Relaxed structures from a DFT study of the reaction BH2* → BH* + H* (decomposition of an adsorbed fragment; the group's H moves to a surface Si atom that is three or more bonds from its site, and its B atom bonds to a surface Si atom that is two bonds from its site) at the two atoms of one dimer (Si-BH2 and Si-H) on otherwise clean Si(001)-2×1

They can include metastable forms and reference structures, such as a clean host or a free molecule. Learned potentials proposed many of the starting structures, and made any amorphous part.

A slab (BH35Si112), relaxed in r2SCAN+rVV10 with the first 64 atoms held:
148
Lattice="15.3748 0 0 0 15.3748 0 0 0 22.5" pbc="T T F"
H 1.922 0.789 6
H 5.766 0.789 6
H 9.609 0.789 6
H 13.453 0.789 6
H 1.922 3.055 6
H 5.766 3.055 6
H 9.609 3.055 6
H 13.453 3.055 6
H 1.922 4.633 6
H 5.766 4.633 6
H 9.609 4.633 6
H 13.453 4.633 6
H 1.922 6.899 6
H 5.766 6.899 6
H 9.609 6.899 6
H 13.453 6.899 6
H 1.922 8.476 6
H 5.766 8.476 6
H 9.609 8.476 6
H 13.453 8.476 6
H 1.922 10.742 6
H 5.766 10.742 6
H 9.609 10.742 6
H 13.453 10.742 6
H 1.922 12.32 6
H 5.766 12.32 6
H 9.609 12.32 6
H 13.453 12.32 6
H 1.922 14.586 6
H 5.766 14.586 6
H 9.609 14.586 6
H 13.453 14.586 6
Si 1.922 1.922 6.968
Si 5.766 1.922 6.968
Si 9.609 1.922 6.968
Si 13.453 1.922 6.968
Si 1.922 5.766 6.968
Si 5.766 5.766 6.968
Si 9.609 5.766 6.968
Si 13.453 5.766 6.968
Si 1.922 9.609 6.968
Si 5.766 9.609 6.968
Si 9.609 9.609 6.968
Si 13.453 9.609 6.968
Si 1.922 13.453 6.968
Si 5.766 13.453 6.968
Si 9.609 13.453 6.968
Si 13.453 13.453 6.968
Si 0 1.922 8.327
Si 3.844 1.922 8.327
Si 7.687 1.922 8.327
Si 11.531 1.922 8.327
Si 0 5.766 8.327
Si 3.844 5.766 8.327
Si 7.687 5.766 8.327
Si 11.531 5.766 8.327
Si 0 9.609 8.327
Si 3.844 9.609 8.327
Si 7.687 9.609 8.327
Si 11.531 9.609 8.327
Si 0 13.453 8.327
Si 3.844 13.453 8.327
Si 7.687 13.453 8.327
Si 11.531 13.453 8.327
Si 15.308 0 9.683
Si 3.907 3.845 9.685
Si 7.671 3.846 9.689
Si 11.576 3.849 9.697
Si 15.351 3.843 9.686
Si 3.85 7.682 9.672
Si 7.637 7.689 9.678
Si 11.564 7.683 9.676
Si 15.315 7.686 9.679
Si 3.896 11.538 9.667
Si 7.68 11.532 9.683
Si 11.599 11.534 9.679
Si 15.359 11.533 9.682
Si 3.865 15.372 9.693
Si 7.628 15.372 9.69
Si 11.534 15.369 9.698
Si 1.889 0 10.941
Si 1.949 3.842 10.938
Si 1.892 7.686 10.941
Si 9.601 7.678 10.929
Si 1.953 11.535 10.938
Si 9.648 11.538 10.944
Si 9.619 3.858 10.978
Si 9.567 15.352 10.976
Si 5.797 3.843 11.148
Si 13.474 3.844 11.145
Si 5.73 7.674 11.105
Si 13.438 7.684 11.139
Si 13.488 11.534 11.137
Si 5.779 11.556 11.106
Si 13.421 15.373 11.143
Si 5.747 15.367 11.157
Si 9.761 9.601 12.223
Si 1.922 1.922 12.267
Si 9.599 1.917 12.281
Si 1.919 5.763 12.266
Si 9.618 5.794 12.302
Si 1.939 9.612 12.263
Si 9.593 13.426 12.324
Si 1.922 13.453 12.269
Si 5.752 5.779 12.548
Si 5.704 9.616 12.454
Si 13.482 9.612 12.536
Si 5.768 1.921 12.562
Si 13.446 1.92 12.553
Si 13.446 5.764 12.553
Si 5.774 13.438 12.573
Si 13.448 13.451 12.551
Si 7.805 9.587 13.507
Si 0.104 1.816 13.801
Si 7.794 1.811 13.821
Si 3.735 2.028 13.805
Si 11.415 2.006 13.804
Si 3.73 5.655 13.801
Si 11.417 5.72 13.807
Si 0.104 5.873 13.8
Si 7.767 5.884 13.83
Si 0.125 9.506 13.792
Si 3.747 9.723 13.81
Si 11.48 9.689 13.799
Si 3.736 13.344 13.805
Si 11.436 13.317 13.824
Si 0.103 13.557 13.802
Si 7.788 13.472 13.877
Si 2.851 -0.001 14.54
Si 0.99 3.845 14.536
Si 2.86 7.689 14.532
Si 1 11.534 14.537
Si 10.548 15.341 14.547
Si 8.695 3.848 14.569
Si 8.687 11.418 14.707
Si 10.928 7.716 14.956
Si 8.543 7.803 15.001
Si 10.911 3.858 15.208
Si 0.625 0 15.257
Si 3.215 3.842 15.266
Si 0.639 7.692 15.252
Si 3.225 11.536 15.272
Si 10.991 11.487 15.284
Si 8.328 15.35 15.253
B 7.688 9.51 15.625
H 6.518 9.626 15.84
H 8.466 10.164 16.319
H 11.405 7.725 16.371

A slab (BH35Si112), relaxed in r2SCAN+rVV10 with the first 64 atoms held:
148
Lattice="15.3748 0 0 0 15.3748 0 0 0 22.5" pbc="T T F"
H 1.922 0.789 6
H 5.766 0.789 6
H 9.609 0.789 6
H 13.453 0.789 6
H 1.922 3.055 6
H 5.766 3.055 6
H 9.609 3.055 6
H 13.453 3.055 6
H 1.922 4.633 6
H 5.766 4.633 6
H 9.609 4.633 6
H 13.453 4.633 6
H 1.922 6.899 6
H 5.766 6.899 6
H 9.609 6.899 6
H 13.453 6.899 6
H 1.922 8.476 6
H 5.766 8.476 6
H 9.609 8.476 6
H 13.453 8.476 6
H 1.922 10.742 6
H 5.766 10.742 6
H 9.609 10.742 6
H 13.453 10.742 6
H 1.922 12.32 6
H 5.766 12.32 6
H 9.609 12.32 6
H 13.453 12.32 6
H 1.922 14.586 6
H 5.766 14.586 6
H 9.609 14.586 6
H 13.453 14.586 6
Si 1.922 1.922 6.968
Si 5.766 1.922 6.968
Si 9.609 1.922 6.968
Si 13.453 1.922 6.968
Si 1.922 5.766 6.968
Si 5.766 5.766 6.968
Si 9.609 5.766 6.968
Si 13.453 5.766 6.968
Si 1.922 9.609 6.968
Si 5.766 9.609 6.968
Si 9.609 9.609 6.968
Si 13.453 9.609 6.968
Si 1.922 13.453 6.968
Si 5.766 13.453 6.968
Si 9.609 13.453 6.968
Si 13.453 13.453 6.968
Si 0 1.922 8.327
Si 3.844 1.922 8.327
Si 7.687 1.922 8.327
Si 11.531 1.922 8.327
Si 0 5.766 8.327
Si 3.844 5.766 8.327
Si 7.687 5.766 8.327
Si 11.531 5.766 8.327
Si 0 9.609 8.327
Si 3.844 9.609 8.327
Si 7.687 9.609 8.327
Si 11.531 9.609 8.327
Si 0 13.453 8.327
Si 3.844 13.453 8.327
Si 7.687 13.453 8.327
Si 11.531 13.453 8.327
Si 15.33 0.002 9.675
Si 3.891 3.85 9.689
Si 7.657 3.85 9.695
Si 15.351 3.843 9.694
Si 11.57 3.85 9.709
Si 3.842 7.68 9.676
Si 7.624 7.689 9.677
Si 11.57 7.68 9.674
Si 15.336 7.683 9.668
Si 3.866 11.539 9.662
Si 7.645 11.531 9.673
Si 11.587 11.54 9.681
Si 15.361 11.538 9.68
Si 3.877 15.371 9.688
Si 7.654 15.362 9.705
Si 11.56 15.364 9.698
Si 1.907 0.005 10.936
Si 9.597 7.649 10.912
Si 9.614 11.525 10.92
Si 1.941 3.859 10.959
Si 9.602 3.862 10.99
Si 1.892 7.683 10.956
Si 1.938 11.519 10.958
Si 9.612 15.332 11
Si 13.451 0.018 11.137
Si 5.724 7.669 11.111
Si 13.46 7.668 11.112
Si 5.744 11.545 11.091
Si 13.483 11.546 11.128
Si 13.469 3.847 11.158
Si 5.782 3.872 11.151
Si 5.763 15.369 11.154
Si 9.683 9.585 12.183
Si 1.92 1.921 12.263
Si 9.646 1.911 12.285
Si 1.931 5.768 12.292
Si 9.6 5.798 12.339
Si 1.95 9.604 12.282
Si 1.918 13.459 12.255
Si 5.653 9.617 12.446
Si 9.578 13.37 12.357
Si 5.73 1.935 12.534
Si 13.574 9.603 12.477
Si 13.5 13.47 12.539
Si 13.459 1.923 12.573
Si 5.721 5.794 12.588
Si 13.484 5.775 12.56
Si 5.726 13.429 12.553
Si 7.757 9.627 13.468
Si 11.542 9.554 13.649
Si 0.123 1.831 13.805
Si 7.765 1.942 13.767
Si 11.416 1.939 13.822
Si 3.723 2.046 13.811
Si 3.69 5.746 13.827
Si 11.44 5.757 13.798
Si 0.123 5.91 13.833
Si 0.152 9.47 13.824
Si 3.71 9.635 13.82
Si 3.712 13.343 13.805
Si 0.134 13.568 13.812
Si 11.495 13.571 13.836
Si 7.744 5.947 13.883
Si 7.713 13.302 13.892
Si 2.859 0.01 14.539
Si 0.999 3.875 14.527
Si 0.999 11.516 14.519
Si 10.715 11.521 14.516
Si 8.747 3.931 14.559
Si 8.701 15.326 14.572
Si 3.082 7.693 15.018
Si 10.893 7.732 14.967
Si 8.517 7.907 15.037
Si 10.951 3.863 15.137
Si 8.439 11.345 15.059
Si 10.918 0.043 15.177
Si 3.219 3.876 15.235
Si 3.219 11.507 15.218
Si 0.638 0.014 15.265
Si 0.649 7.692 15.33
B 7.633 9.592 15.587
H 6.459 9.61 15.823
H 3.746 7.701 16.358
H 11.438 7.825 16.352

A slab (BH35Si112), relaxed in r2SCAN+rVV10 with the first 64 atoms held:
148
Lattice="15.3748 0 0 0 15.3748 0 0 0 22.5" pbc="T T F"
H 1.922 0.789 6
H 5.766 0.789 6
H 9.609 0.789 6
H 13.453 0.789 6
H 1.922 3.055 6
H 5.766 3.055 6
H 9.609 3.055 6
H 13.453 3.055 6
H 1.922 4.633 6
H 5.766 4.633 6
H 9.609 4.633 6
H 13.453 4.633 6
H 1.922 6.899 6
H 5.766 6.899 6
H 9.609 6.899 6
H 13.453 6.899 6
H 1.922 8.476 6
H 5.766 8.476 6
H 9.609 8.476 6
H 13.453 8.476 6
H 1.922 10.742 6
H 5.766 10.742 6
H 9.609 10.742 6
H 13.453 10.742 6
H 1.922 12.32 6
H 5.766 12.32 6
H 9.609 12.32 6
H 13.453 12.32 6
H 1.922 14.586 6
H 5.766 14.586 6
H 9.609 14.586 6
H 13.453 14.586 6
Si 1.922 1.922 6.968
Si 5.766 1.922 6.968
Si 9.609 1.922 6.968
Si 13.453 1.922 6.968
Si 1.922 5.766 6.968
Si 5.766 5.766 6.968
Si 9.609 5.766 6.968
Si 13.453 5.766 6.968
Si 1.922 9.609 6.968
Si 5.766 9.609 6.968
Si 9.609 9.609 6.968
Si 13.453 9.609 6.968
Si 1.922 13.453 6.968
Si 5.766 13.453 6.968
Si 9.609 13.453 6.968
Si 13.453 13.453 6.968
Si 0 1.922 8.327
Si 3.844 1.922 8.327
Si 7.687 1.922 8.327
Si 11.531 1.922 8.327
Si 0 5.766 8.327
Si 3.844 5.766 8.327
Si 7.687 5.766 8.327
Si 11.531 5.766 8.327
Si 0 9.609 8.327
Si 3.844 9.609 8.327
Si 7.687 9.609 8.327
Si 11.531 9.609 8.327
Si 0 13.453 8.327
Si 3.844 13.453 8.327
Si 7.687 13.453 8.327
Si 11.531 13.453 8.327
Si 15.325 0.003 9.674
Si 3.898 3.848 9.693
Si 7.662 3.847 9.7
Si 15.357 3.843 9.693
Si 11.574 3.852 9.706
Si 3.841 7.68 9.673
Si 7.627 7.69 9.681
Si 11.571 7.68 9.675
Si 15.334 7.682 9.671
Si 3.875 11.541 9.664
Si 7.653 11.531 9.676
Si 11.598 11.537 9.673
Si 15.372 11.535 9.677
Si 3.873 15.372 9.686
Si 7.634 15.365 9.698
Si 11.542 15.366 9.701
Si 1.903 0.007 10.934
Si 9.604 7.649 10.921
Si 9.634 11.528 10.915
Si 1.945 3.86 10.961
Si 9.614 3.859 10.992
Si 1.892 7.684 10.955
Si 1.945 11.521 10.96
Si 9.58 15.342 10.996
Si 13.439 0.018 11.129
Si 5.721 7.667 11.108
Si 13.456 7.664 11.118
Si 13.492 11.536 11.115
Si 5.752 11.555 11.099
Si 5.788 3.863 11.164
Si 13.474 3.852 11.153
Si 5.75 15.372 11.159
Si 9.689 9.594 12.194
Si 1.917 1.921 12.263
Si 9.592 1.914 12.304
Si 1.928 5.77 12.292
Si 9.597 5.792 12.338
Si 1.951 9.605 12.281
Si 9.528 13.378 12.334
Si 1.917 13.463 12.254
Si 5.651 9.617 12.438
Si 13.574 9.603 12.483
Si 13.517 13.462 12.512
Si 5.744 1.928 12.557
Si 13.47 1.924 12.561
Si 5.718 5.794 12.585
Si 13.477 5.769 12.569
Si 5.742 13.439 12.566
Si 7.751 9.629 13.463
Si 11.553 9.538 13.681
Si 0.124 1.825 13.811
Si 7.767 1.84 13.818
Si 3.722 2.039 13.812
Si 11.432 2.03 13.817
Si 3.688 5.747 13.826
Si 11.427 5.734 13.807
Si 0.121 5.907 13.834
Si 0.154 9.464 13.824
Si 3.712 9.633 13.818
Si 3.715 13.35 13.801
Si 11.494 13.474 13.766
Si 0.134 13.565 13.811
Si 7.739 5.94 13.875
Si 7.738 13.424 13.899
Si 2.847 0.008 14.542
Si 10.453 0.04 14.543
Si 0.996 3.872 14.53
Si 0.999 11.512 14.515
Si 10.62 11.477 14.495
Si 8.662 3.888 14.573
Si 3.082 7.693 15.02
Si 10.881 7.71 14.975
Si 8.504 7.905 15.036
Si 8.346 11.377 15.047
Si 3.215 3.874 15.228
Si 10.884 3.878 15.191
Si 3.218 11.51 15.208
Si 8.255 15.349 15.229
Si 0.624 0.008 15.275
Si 0.649 7.689 15.333
B 7.608 9.587 15.579
H 6.43 9.579 15.801
H 3.746 7.701 16.359
H 11.422 7.801 16.361

A slab (BH35Si112), relaxed in r2SCAN+rVV10 with the first 64 atoms held:
148
Lattice="15.3748 0 0 0 15.3748 0 0 0 22.5" pbc="T T F"
H 1.922 0.789 6
H 5.766 0.789 6
H 9.609 0.789 6
H 13.453 0.789 6
H 1.922 3.055 6
H 5.766 3.055 6
H 9.609 3.055 6
H 13.453 3.055 6
H 1.922 4.633 6
H 5.766 4.633 6
H 9.609 4.633 6
H 13.453 4.633 6
H 1.922 6.899 6
H 5.766 6.899 6
H 9.609 6.899 6
H 13.453 6.899 6
H 1.922 8.476 6
H 5.766 8.476 6
H 9.609 8.476 6
H 13.453 8.476 6
H 1.922 10.742 6
H 5.766 10.742 6
H 9.609 10.742 6
H 13.453 10.742 6
H 1.922 12.32 6
H 5.766 12.32 6
H 9.609 12.32 6
H 13.453 12.32 6
H 1.922 14.586 6
H 5.766 14.586 6
H 9.609 14.586 6
H 13.453 14.586 6
Si 1.922 1.922 6.968
Si 5.766 1.922 6.968
Si 9.609 1.922 6.968
Si 13.453 1.922 6.968
Si 1.922 5.766 6.968
Si 5.766 5.766 6.968
Si 9.609 5.766 6.968
Si 13.453 5.766 6.968
Si 1.922 9.609 6.968
Si 5.766 9.609 6.968
Si 9.609 9.609 6.968
Si 13.453 9.609 6.968
Si 1.922 13.453 6.968
Si 5.766 13.453 6.968
Si 9.609 13.453 6.968
Si 13.453 13.453 6.968
Si 0 1.922 8.327
Si 3.844 1.922 8.327
Si 7.687 1.922 8.327
Si 11.531 1.922 8.327
Si 0 5.766 8.327
Si 3.844 5.766 8.327
Si 7.687 5.766 8.327
Si 11.531 5.766 8.327
Si 0 9.609 8.327
Si 3.844 9.609 8.327
Si 7.687 9.609 8.327
Si 11.531 9.609 8.327
Si 0 13.453 8.327
Si 3.844 13.453 8.327
Si 7.687 13.453 8.327
Si 11.531 13.453 8.327
Si 15.311 0.002 9.681
Si 3.91 3.847 9.69
Si 7.672 3.847 9.694
Si 15.348 3.844 9.69
Si 11.569 3.852 9.704
Si 3.85 7.679 9.671
Si 7.639 7.688 9.679
Si 11.563 7.679 9.674
Si 15.32 7.683 9.675
Si 3.891 11.541 9.663
Si 7.671 11.532 9.677
Si 11.596 11.537 9.674
Si 15.362 11.534 9.68
Si 3.872 15.371 9.697
Si 7.634 15.37 9.697
Si 11.53 15.368 9.702
Si 1.892 0.002 10.939
Si 1.949 3.843 10.939
Si 1.894 7.685 10.94
Si 9.604 7.669 10.93
Si 1.952 11.536 10.939
Si 9.643 11.537 10.927
Si 9.614 3.866 10.995
Si 9.569 15.343 10.997
Si 13.423 0.008 11.138
Si 5.729 7.666 11.102
Si 13.443 7.674 11.127
Si 13.486 11.538 11.127
Si 5.77 11.561 11.097
Si 13.468 3.848 11.153
Si 5.801 3.851 11.158
Si 5.754 15.363 11.169
Si 9.717 9.603 12.197
Si 1.92 1.922 12.268
Si 9.595 1.918 12.293
Si 1.918 5.764 12.268
Si 9.598 5.802 12.334
Si 1.944 9.611 12.26
Si 9.552 13.402 12.329
Si 1.921 13.456 12.268
Si 5.71 9.615 12.425
Si 13.51 9.606 12.506
Si 13.464 13.459 12.537
Si 5.767 1.923 12.565
Si 13.443 1.922 12.562
Si 5.766 5.787 12.569
Si 13.44 5.77 12.564
Si 5.78 13.429 12.586
Si 7.797 9.623 13.471
Si 11.491 9.602 13.723
Si 0.104 1.818 13.803
Si 7.79 1.831 13.829
Si 3.733 2.029 13.806
Si 11.411 2.027 13.822
Si 3.732 5.657 13.802
Si 11.406 5.731 13.825
Si 0.103 5.878 13.803
Si 0.133 9.503 13.789
Si 3.76 9.72 13.795
Si 3.734 13.342 13.802
Si 11.432 13.402 13.778
Si 0.107 13.566 13.806
Si 7.762 5.936 13.896
Si 7.786 13.388 13.915
Si 0.989 3.849 14.537
Si 2.865 7.693 14.529
Si 1.001 11.536 14.529
Si 2.854 15.372 14.541
Si 10.499 0.011 14.561
Si 8.679 3.878 14.587
Si 10.885 7.72 14.973
Si 8.446 11.349 15.039
Si 10.828 11.469 14.976
Si 8.504 7.911 15.056
Si 10.899 3.872 15.222
Si 8.293 15.337 15.228
Si 0.629 0.005 15.263
Si 3.213 3.845 15.265
Si 0.642 7.695 15.257
Si 3.225 11.529 15.26
B 7.617 9.613 15.598
H 6.431 9.598 15.779
H 11.42 7.776 16.366
H 11.396 11.459 16.356

A slab (BH35Si112), relaxed in r2SCAN+rVV10 with the first 64 atoms held:
148
Lattice="15.3748 0 0 0 15.3748 0 0 0 22.5" pbc="T T F"
H 1.922 0.789 6
H 5.766 0.789 6
H 9.609 0.789 6
H 13.453 0.789 6
H 1.922 3.055 6
H 5.766 3.055 6
H 9.609 3.055 6
H 13.453 3.055 6
H 1.922 4.633 6
H 5.766 4.633 6
H 9.609 4.633 6
H 13.453 4.633 6
H 1.922 6.899 6
H 5.766 6.899 6
H 9.609 6.899 6
H 13.453 6.899 6
H 1.922 8.476 6
H 5.766 8.476 6
H 9.609 8.476 6
H 13.453 8.476 6
H 1.922 10.742 6
H 5.766 10.742 6
H 9.609 10.742 6
H 13.453 10.742 6
H 1.922 12.32 6
H 5.766 12.32 6
H 9.609 12.32 6
H 13.453 12.32 6
H 1.922 14.586 6
H 5.766 14.586 6
H 9.609 14.586 6
H 13.453 14.586 6
Si 1.922 1.922 6.968
Si 5.766 1.922 6.968
Si 9.609 1.922 6.968
Si 13.453 1.922 6.968
Si 1.922 5.766 6.968
Si 5.766 5.766 6.968
Si 9.609 5.766 6.968
Si 13.453 5.766 6.968
Si 1.922 9.609 6.968
Si 5.766 9.609 6.968
Si 9.609 9.609 6.968
Si 13.453 9.609 6.968
Si 1.922 13.453 6.968
Si 5.766 13.453 6.968
Si 9.609 13.453 6.968
Si 13.453 13.453 6.968
Si 0 1.922 8.327
Si 3.844 1.922 8.327
Si 7.687 1.922 8.327
Si 11.531 1.922 8.327
Si 0 5.766 8.327
Si 3.844 5.766 8.327
Si 7.687 5.766 8.327
Si 11.531 5.766 8.327
Si 0 9.609 8.327
Si 3.844 9.609 8.327
Si 7.687 9.609 8.327
Si 11.531 9.609 8.327
Si 0 13.453 8.327
Si 3.844 13.453 8.327
Si 7.687 13.453 8.327
Si 11.531 13.453 8.327
Si 3.859 0 9.688
Si 15.307 0.003 9.677
Si 3.897 3.843 9.681
Si 7.666 3.845 9.69
Si 15.345 3.843 9.686
Si 11.568 3.85 9.699
Si 3.866 7.688 9.684
Si 7.641 7.69 9.684
Si 11.572 7.677 9.67
Si 15.321 7.687 9.681
Si 3.907 11.532 9.677
Si 7.672 11.531 9.682
Si 11.603 11.539 9.67
Si 15.363 11.53 9.686
Si 7.626 15.372 9.691
Si 11.528 15.37 9.697
Si 1.884 0.002 10.938
Si 1.941 3.844 10.938
Si 1.899 7.69 10.943
Si 9.615 7.668 10.919
Si 1.958 11.53 10.941
Si 9.652 11.543 10.918
Si 9.612 3.862 10.983
Si 9.564 15.349 10.985
Si 5.736 -0.001 11.148
Si 13.42 0.01 11.131
Si 5.783 3.837 11.138
Si 13.465 3.847 11.146
Si 5.746 7.693 11.136
Si 13.439 7.681 11.137
Si 5.788 11.533 11.133
Si 13.482 11.529 11.136
Si 9.748 9.604 12.172
Si 1.906 1.923 12.266
Si 9.587 1.919 12.289
Si 1.907 5.765 12.264
Si 9.601 5.796 12.314
Si 1.951 9.611 12.273
Si 9.55 13.412 12.313
Si 1.911 13.455 12.264
Si 5.73 5.766 12.532
Si 5.779 9.614 12.545
Si 13.477 9.605 12.54
Si 13.461 13.462 12.525
Si 5.753 1.922 12.559
Si 13.435 1.923 12.556
Si 13.435 5.766 12.556
Si 5.747 13.447 12.552
Si 7.93 9.62 13.57
Si 0.09 1.816 13.804
Si 7.776 1.819 13.824
Si 3.719 2.034 13.802
Si 11.406 2.032 13.82
Si 3.717 5.657 13.796
Si 11.405 5.715 13.815
Si 0.094 5.874 13.8
Si 7.722 5.875 13.819
Si 0.125 9.5 13.796
Si 11.452 9.605 13.779
Si 3.763 9.724 13.826
Si 3.721 13.353 13.799
Si 11.436 13.42 13.767
Si 7.743 13.451 13.847
Si 0.098 13.562 13.8
Si 2.83 0.005 14.534
Si 10.489 0.02 14.543
Si 0.978 3.845 14.536
Si 2.86 7.695 14.539
Si 0.989 11.534 14.535
Si 8.673 3.856 14.565
Si 10.845 7.665 14.99
Si 8.378 11.476 15.04
Si 10.782 11.531 14.99
Si 8.445 7.775 15.072
Si 10.892 3.869 15.231
Si 8.28 15.337 15.234
Si 0.607 0 15.264
Si 3.202 3.847 15.263
Si 0.636 7.687 15.256
Si 3.211 11.545 15.267
B 8.135 9.622 15.699
H 9.289 9.605 16.054
H 11.369 7.718 16.387
H 11.333 11.52 16.377
